Relaxed crystal structures

Ni8P3 (R-3c), relaxed in r2SCAN:
{"group": "R-3c", "cell": {"a": 6.52, "c": 37.625}, "sites": [["Ni", "12c", 0, 0, 0.0581], ["Ni", "12c", 0, 0, 0.2188], ["Ni", "36f", 0.0004, 0.2319, 0.1131], ["Ni", "36f", 0.0066, 0.3663, 0.85], ["P", "6b", 0, 0, 0], ["P", "12c", 0, 0, 0.1589], ["P", "18e", 0.3181, 0, 0.25]]}

Ni5P2 (P63cm), relaxed in r2SCAN:
{"group": "P6_3cm", "cell": {"a": 6.515, "c": 12.131}, "sites": [["Ni", "2a", 0, 0, 0], ["Ni", "4b", "1/3", "2/3", 0.1385], ["Ni", "6c", 0.2332, 0, 0.1727], ["Ni", "6c", 0.3085, 0, 0.3804], ["Ni", "6c", 0.3826, 0, 0.7702], ["Ni", "6c", 0.383, 0, 0.9892], ["P", "2a", 0, 0, 0.3093], ["P", "4b", "1/3", "2/3", 0.3398], ["P", "6c", 0.3252, 0, 0.5734]]}

Ni7P4 (P-6m2), relaxed in r2SCAN:
{"group": "P-6m2", "cell": {"a": 6.678, "c": 3.231}, "sites": [["Ni", "1a", 0, 0, 0], ["Ni", "3j", 0.5363, 0.4637, 0], ["Ni", "3k", 0.1961, 0.8039, 0.5], ["P", "1c", "1/3", "2/3", 0], ["P", "3k", 0.8267, 0.1733, 0.5]]}

Ni7P4 (P-6m2), relaxed in r2SCAN:
{"group": "P-6m2", "cell": {"a": 6.771, "c": 3.267}, "sites": [["Ni", "1a", 0, 0, 0], ["Ni", "3j", 0.2055, 0.7945, 0], ["Ni", "3k", 0.5389, 0.4611, 0.5], ["P", "1d", "1/3", "2/3", 0.5], ["P", "3j", 0.8208, 0.1792, 0]]}

Ni5P (C2/m), relaxed in r2SCAN:
{"group": "C2/m", "cell": {"a": 4.907, "b": 6.896, "c": 7.522, "beta": 98.43}, "sites": [["Ni", "4g", 0, 0.1836, 0], ["Ni", "4i", 0.2564, 0, 0.5076], ["Ni", "4i", 0.3528, 0, 0.8512], ["Ni", "8j", 0.0349, 0.2395, 0.6738], ["P", "4i", 0.2246, 0, 0.2119]]}
